Relaxed structures: amorphous Al55Hf35Si10 oxide

A learned potential made each cell by melting and quenching, and DFT then relaxed it at 0 K.

A cell of the glass, with its volume free (Al20Hf13O62Si3), relaxed in r2SCAN+rVV10:
98
Lattice="10.3979 0 0 0 10.3979 0 0 0 10.3979" pbc="T T T"
O 0.951 3.56 0.163
O 0.528 6.272 0.183
O 5.154 7.019 0.228
Al 1.542 1.792 0.264
O 5.502 2.354 0.294
Si 0.914 7.823 0.299
O 10.198 1.335 0.447
O 3.297 5.087 0.448
O 7.927 8.72 0.519
O 2.191 10.367 0.532
Al 6.248 0.831 0.591
O 5.191 9.697 0.582
Al 1.554 5.018 0.88
O 7.92 0.736 1.141
Hf 4.296 3.415 1.311
O 8.689 3.502 1.27
O 2.731 2.247 1.496
O 7.466 6.366 1.566
O 0.613 8.471 1.769
Al 5.613 6.501 1.931
Al 9.067 1.756 1.992
O 5.849 4.686 2.047
Al 7.668 4.695 2.057
Al 7.862 7.975 2.08
Si 5.114 9.494 2.206
Hf 1.779 10.018 2.416
O 5.716 0.583 2.495
O 1.608 5.377 2.548
O 6.131 8.267 2.559
O 3.652 8.983 2.734
O 0.151 0.923 2.92
O 4.707 2.932 3.311
O 7.936 2.057 3.386
O 4.484 6.421 3.393
O 8.322 4.833 3.632
O 8.673 7.855 3.598
Al 6.203 1.849 3.796
O 2.476 0.649 4.131
O 2.24 3.097 4.131
Al 0.933 1.91 4.186
Al 3.332 7.648 4.186
O 1.541 8.684 4.215
O 10.192 3.263 4.336
Hf 1.179 4.839 4.327
Al 10.252 8.122 4.316
Al 3.648 2.013 4.44
Al 8.408 3.289 4.737
Hf 5.141 4.785 4.696
O 10.321 6.411 4.743
Al 8.478 6.182 4.779
O 5.082 0.923 4.858
O 6.538 3.335 4.945
O 6.661 6.042 5.218
O 2.693 6.248 5.191
O 3.714 8.838 5.475
O 9.821 9.258 5.662
Al 2.095 9.883 5.657
O 0.817 1.179 5.845
O 3.893 3.031 5.912
O 8.425 1.795 6.011
O 8.753 4.63 6.09
Al 9.639 0.55 6.224
O 8.505 7.15 6.411
O 1.451 4.449 6.465
Hf 4.824 10.175 6.508
O 6.81 9.824 6.591
O 5.09 4.874 6.731
O 2.978 0.591 6.863
Al 2.224 6.046 6.926
Al 7.304 8.229 7.005
Hf 7.082 5.345 7.226
O 1.534 9.019 7.248
Hf 2.048 2.528 7.346
Si 4.871 3.247 7.331
Al 10.125 4.792 7.285
O 5.299 1.566 7.435
O 0.523 6.447 7.52
Hf 10.038 8.258 7.568
Hf 7.292 1.476 7.694
O 9.407 0.151 7.889
O 6.519 3.466 7.897
O 6.246 7.139 7.928
O 0.185 3.208 8.047
O 3.299 6.346 8.183
O 3.592 3.316 8.359
O 8.212 8.505 8.529
O 4.473 9.296 8.47
O 8.743 5.013 8.598
Hf 2.554 9.765 8.91
O 1.859 1.313 8.964
O 6.828 0.119 9.312
O 8.333 2.019 9.257
Hf 6.25 8.488 9.574
O 0.215 8.84 9.582
Hf 9.466 3.51 9.761
Al 3.616 6.528 9.832
Hf 8.914 10.324 9.897
O 2.501 7.925 10.204

A cell of the glass, with its volume free (Al20Hf12O62Si4), relaxed in r2SCAN+rVV10:
98
Lattice="10.3173 0 0 0 10.3173 0 0 0 10.3173" pbc="T T T"
O 6.132 9.737 0.094
O 4.693 1.632 0.244
O 6.957 3.04 0.322
O 6.718 6.831 0.298
O 3.35 9.744 0.398
Hf 3.247 5.199 0.681
O 10.023 7.258 0.705
Al 9.089 8.696 0.774
O 9.95 10.214 0.885
Al 4.918 0.031 1.202
O 5.105 4.526 1.198
O 1.783 1.401 1.266
O 9.538 3.24 1.271
O 3.118 7.092 1.319
Si 3.02 8.658 1.614
Al 0.92 2.904 1.685
Al 5.774 2.801 1.805
Al 7.187 7.08 2.027
O 7.799 8.799 1.98
O 6.098 0.984 2.144
O 2.114 4.118 2.061
Al 0.683 0.345 2.307
O 4.38 9.117 2.477
O 1.778 9.184 2.508
O 8.584 6.38 2.785
O 7.055 3.564 2.884
Al 7.238 10.224 2.925
Al 8.736 2.864 2.952
O 5.786 6.695 3.03
O 0.334 2.063 3.143
O 4.55 3.034 3.145
O 8.314 1.167 3.525
Al 3.028 3.788 3.505
Hf 5.718 4.746 3.933
O 0.103 9.974 3.889
O 3.681 5.308 4.136
O 0.954 5.266 4.204
O 6.404 9.322 4.2
Hf 4.808 7.978 4.28
O 9.296 3.802 4.357
Hf 9.292 5.835 4.473
O 2.798 7.815 4.482
Al 1.388 8.929 4.484
Al 9.452 0.753 4.853
O 7.237 5.565 4.882
O 2.36 3.092 4.957
Al 0.559 3.411 5.16
O 0.361 7.675 5.407
Hf 2.228 6.078 5.491
O 2.07 10.206 5.744
O 5.459 3.717 5.794
O 8.622 9.796 5.78
O 0.072 1.814 5.946
O 5.139 6.687 5.871
O 7.156 1.689 6.036
O 4.62 9.245 5.966
O 4.364 1.39 6.125
Hf 6.632 10.118 6.106
Al 3.682 3.036 6.245
Si 3.556 0.047 6.419
Al 6.901 6.404 6.413
O 8.747 6.313 6.489
O 0.608 4.662 6.593
Si 6.718 3.092 6.709
O 8.022 3.962 6.917
O 3.302 4.758 6.867
O 7.226 8.165 7.028
Hf 9.387 8.253 6.99
Al 1.075 0.982 7.197
O 2.699 7.139 7.268
O 2.406 2.355 7.506
Al 4.365 6.277 7.628
O 0.078 9.845 7.668
Al 9.247 4.982 7.766
O 6.215 6.013 8.005
O 3.11 10.176 8.023
O 6.233 10.255 8.047
O 5.982 2.902 8.197
Hf 1.758 4.189 8.327
O 10.074 6.713 8.378
Al 2.924 8.435 8.485
O 4.585 7.902 8.68
O 10.209 3.709 8.795
O 0.876 1.206 9.051
Hf 6.494 8.3 9.05
O 4.198 5.336 9.222
Al 9.75 0.202 9.333
O 8.196 4.844 9.338
O 8.515 1.525 9.358
O 8.594 8.993 9.358
Hf 6.483 1.337 9.457
O 1.561 8.298 9.535
Si 0.619 7.002 9.738
Hf 2.714 1.342 9.79
Hf 6.244 4.902 9.766
O 1.569 5.672 9.828
Al 8.828 3.27 9.949
O 2.588 3.338 9.988

A cell of the glass, with its volume free (Al20Hf13O64Si4), relaxed in r2SCAN+rVV10:
101
Lattice="10.5194 0 0 0 10.5194 0 0 0 10.5194" pbc="T T T"
O 3.91 0.103 0.012
O 8.489 0.321 0.149
O 4.118 7.757 0.169
O 7.872 5.262 0.303
Al 7.195 9.562 0.308
O 6.995 7.846 0.469
O 7.285 2.51 0.632
O 1.424 8.938 0.675
O 5.128 5.589 0.91
O 0.762 0.775 1.331
Al 8.164 6.7 1.277
O 9.715 7.479 1.285
O 6.343 0.091 1.499
O 1.204 3.595 1.524
Hf 6.699 4.307 1.534
O 1.788 6.326 1.518
Hf 4.391 0.514 1.858
Hf 3.72 6.709 1.917
Hf 8.078 1.354 2.121
O 5.265 2.815 2.153
O 3.826 9.093 2.312
Hf 0.601 9.553 2.445
O 3.019 2.015 2.483
O 9.136 10.074 2.518
Al 1.169 2.071 2.609
O 7.173 6.113 2.636
O 9.845 2.226 2.834
O 3.339 4.701 2.772
Al 1.372 4.917 2.831
Si 3.974 3.239 3.048
O 7.82 3.456 3.046
O 10 5.135 3.084
Si 9.405 3.682 3.483
O 1.57 0.331 3.636
O 4.672 7.061 3.719
Al 4.767 8.975 3.82
O 7.305 0.812 3.909
O 6.505 8.674 3.857
O 4.533 0.32 3.985
O 1.171 3.377 4.024
O 0 8.63 4.108
Al 6.677 6.817 4.219
O 1.54 6.122 4.263
Hf 8.382 9.409 4.294
O 4.425 2.905 4.604
O 8.365 7.325 4.763
Hf 10.28 6.915 5.025
O 9.333 3.61 5.146
Hf 5.896 1.231 5.235
O 6.684 5.321 5.242
O 3.608 8.899 5.175
Hf 2.703 0.294 5.306
Al 3.985 7.096 5.448
O 3.832 5.325 5.482
O 9.075 10.424 5.739
Al 0.637 3.155 5.783
Al 7.76 4.099 5.834
O 0.965 1.44 5.927
Al 2.091 5.497 5.898
O 6.883 2.624 6.242
Al 3.923 3.676 6.17
O 5.593 7.338 6.201
O 6.118 10.194 6.331
Al 0.047 0.056 6.543
O 2.169 3.803 6.493
O 0.323 5.496 6.451
O 3.859 1.507 6.649
O 2.588 7.043 6.599
O 1.61 9.713 6.588
O 10.246 8.056 6.765
Al 6.054 5.762 7.073
O 5.09 4.204 7.414
O 10.178 3.371 7.54
O 7.561 4.718 7.524
Al 2.395 8.46 7.539
Hf 5.947 8.824 7.728
O 7.852 8.273 7.792
Al 6.512 3.217 7.932
O 9.993 0.689 8.11
Al 10.416 5.075 8.109
Si 9.362 7.96 8.115
O 3.921 9.218 8.227
Si 9.608 2.216 8.507
O 8.007 2.293 8.621
O 5.762 6.765 8.58
Hf 3.642 1.26 8.782
O 9.652 6.495 8.805
O 5.574 2.071 8.994
O 1.944 0.024 9.108
O 1.947 7.799 9.096
O 6.464 10.118 9.323
O 9.983 8.816 9.37
O 2.68 2.711 9.542
O 0.876 4.997 9.588
Al 7.032 1.329 9.789
O 10.432 2.31 9.905
Hf 0.218 0.085 10.033
Al 3.009 9.064 9.999
Al 1.298 3.446 10.323
Al 5.615 6.865 10.278
Hf 0.601 7.036 10.423

A cell of the glass, with its volume free (Al20Hf13O62Si3), relaxed in r2SCAN+rVV10:
98
Lattice="10.3607 0 0 0 10.3607 0 0 0 10.3607" pbc="T T T"
Al 1.225 6.147 0.003
O 6.528 8.759 0.05
O 2.257 4.482 0.055
O 5.396 3.868 0.203
O 9.173 10.299 0.174
Al 9.361 3.706 0.278
Al 0.47 0.628 0.428
Al 3.993 5.134 0.519
O 1.806 9.71 0.504
Si 7.417 7.471 0.576
O 2.984 6.707 0.79
Al 4.326 0.538 1.158
O 8.237 2.612 1.243
O 6.479 6.318 1.191
O 0.435 7.222 1.196
Hf 7.41 10.316 1.234
O 5.887 1.36 1.324
Al 6.471 3.031 1.277
O 2.922 1.599 1.414
Hf 1.788 3.224 1.742
Hf 2.113 8.24 1.831
O 8.193 8.332 1.776
O 10.325 4.177 1.886
O 3.589 4.288 2.121
O 0.385 1.417 2.164
O 3.619 9.726 2.38
Al 9.167 2.034 2.721
O 6.197 4.058 2.722
O 6.171 9.58 2.846
Al 6.773 5.747 2.856
O 8.037 0.748 3.119
O 8.519 5.914 3.109
Hf 9.626 7.676 3.057
Al 2.834 0.979 3.171
O 0.762 9.014 3.276
O 4.515 1.552 3.529
Al 9.867 4.803 3.555
O 0.654 6.249 3.6
O 2.997 7.526 3.607
O 2.269 2.711 3.696
O 5.661 6.702 3.731
Hf 4.807 8.417 3.689
Hf 4.472 3.562 3.831
O 8.796 3.316 3.852
Hf 6.313 0.72 4.428
O 2.3 0.229 4.617
Al 2.131 6.338 4.555
O 3.133 4.876 4.783
O 6.151 2.717 4.865
O 9.288 8.364 4.987
Al 7.621 3.602 5.117
O 0.322 4.356 5.07
O 4.821 9.75 5.16
O 7.103 5.213 5.297
Hf 0.686 9.588 5.358
O 10.015 0.934 5.492
Hf 1.906 3.499 5.662
Al 3.493 0.274 5.977
O 3.544 2.181 6.086
O 1.807 7.078 6.141
O 6.863 0.621 6.337
O 6.868 7.711 6.251
O 4.8 6.129 6.408
Si 6.411 6.178 6.391
O 8.338 2.929 6.571
Si 9.616 1.906 6.71
Al 8.527 8.12 6.676
O 2.172 9.822 6.861
O 0.612 2.664 7.155
O 10.209 8.865 7.248
O 9.342 6.496 7.296
O 2.402 4.548 7.436
Al 0.57 7.221 7.393
O 4.449 0.392 7.564
Al 7.197 1.731 7.708
Al 4.304 2.149 7.714
Hf 3.46 6.499 7.784
O 5.824 2.999 7.907
O 6.921 5.612 7.882
O 8.953 1.184 7.994
O 7.949 9.054 8.131
O 4.057 8.327 8.27
Hf 5.92 9.513 8.527
Al 8.63 5.642 8.717
Al 9.429 9.962 8.691
Hf 1.519 3.379 8.83
O 1.572 6.976 8.801
O 2.956 2.004 8.862
Hf 2.707 10.011 8.854
O 0.746 0.257 8.977
Al 6.094 4.437 9.011
O 4.53 5.527 9.148
O 6.713 0.827 9.187
O 10.294 4.955 9.535
O 7.935 4.148 9.554
O 8.45 6.922 9.88
O 4.377 10.118 10.006
O 0.391 2.495 10.317

A cell of the glass, with its volume free (Al20Hf13O64Si4), relaxed in r2SCAN+rVV10:
101
Lattice="10.5029 0 0 0 10.5029 0 0 0 10.5029" pbc="T T T"
O 1.888 0.622 0.041
Al 7.973 9.578 0.084
O 9.915 9.02 0.265
Al 5.068 6.127 0.539
O 0.564 6.464 0.519
Si 6.348 1.641 0.554
O 3.29 6.449 0.556
O 6.817 0.165 0.833
Hf 1.551 2.387 0.813
O 4.582 4.333 0.76
O 6.804 5.594 0.808
O 9.846 2.539 1.289
Hf 10.002 4.775 1.274
O 1.541 4.379 1.405
Al 2 6.109 1.589
O 5.383 7.557 1.606
O 8.076 8.458 1.637
O 3.361 2.164 1.932
Si 9.657 8.97 1.901
O 6.121 2.422 2.003
Al 4.617 3.331 2.177
O 9.091 6.108 2.338
O 9.498 10.472 2.371
Hf 7.141 6.818 2.531
O 0.289 8.214 2.727
O 1.137 1.734 2.835
Al 9.738 1.561 2.914
Al 4.275 7.688 3.029
O 3.168 9.207 3.032
O 2.613 6.793 3.089
Hf 3.049 0.689 3.403
O 10.468 4.27 3.379
O 5.286 6.205 3.621
O 8.215 2.212 3.666
O 5.141 0.815 3.794
Al 6.428 2.138 3.77
O 5.096 3.596 3.932
O 7.558 5.075 3.885
O 8.331 7.675 4.237
Hf 1.577 8.301 4.249
O 5.357 8.506 4.296
Hf 9.395 5.742 4.494
Hf 1.042 3.097 4.632
Al 6.034 5.03 4.614
O 2.934 2.187 4.741
Al 5.926 10.094 4.748
O 7.666 10.213 4.686
O 10.295 1.465 4.813
O 2.001 10.226 5.014
O 0.642 6.676 5.226
Si 8.602 8.972 5.198
O 2.307 4.529 5.281
O 10.224 9.225 5.305
O 6.602 2.178 5.606
Hf 8.627 2.217 5.756
O 9.79 3.946 5.753
O 3.105 7.627 5.772
Hf 3.969 3.504 5.865
Al 4.783 8.152 5.972
O 5.829 4.503 6.277
O 8.504 6.138 6.319
O 5.086 9.892 6.324
Hf 0.639 0.257 6.454
Hf 2.038 6.054 6.633
O 8.089 8.868 6.757
O 1.363 2.159 6.857
O 5.874 7.177 6.913
O 9.205 0.71 6.997
O 4.52 2.218 7.295
O 3.717 5.071 7.287
Al 6.342 2.735 7.436
O 8.071 3.234 7.565
Al 4.887 0.499 7.683
Hf 9.226 4.962 7.723
O 0.779 4.747 7.779
Al 5.483 5.631 7.812
Al 7.686 7.424 7.775
O 6.577 0.933 7.973
Al 8.002 10.323 8.058
Al 1.345 3.155 8.325
O 1.014 9.802 8.293
O 2.011 7.029 8.4
O 9.515 7.016 8.421
O 7.28 5.766 8.509
O 3.596 10.308 8.548
O 5.733 3.963 8.832
O 7.484 8.817 9.059
O 4.885 6.592 9.277
Si 2.262 10.098 9.386
O 0.227 2.529 9.492
O 2.652 3.188 9.512
Hf 0.393 7.796 9.517
O 8.741 0.472 9.606
Al 3.294 7.287 9.552
Al 4.351 3.312 9.773
Al 7.26 4.56 9.914
O 9.071 4.56 9.951
Al 9.15 2.106 10.118
O 4.997 1.763 10.205
O 2.381 8.676 10.171
O 7.459 2.708 10.387
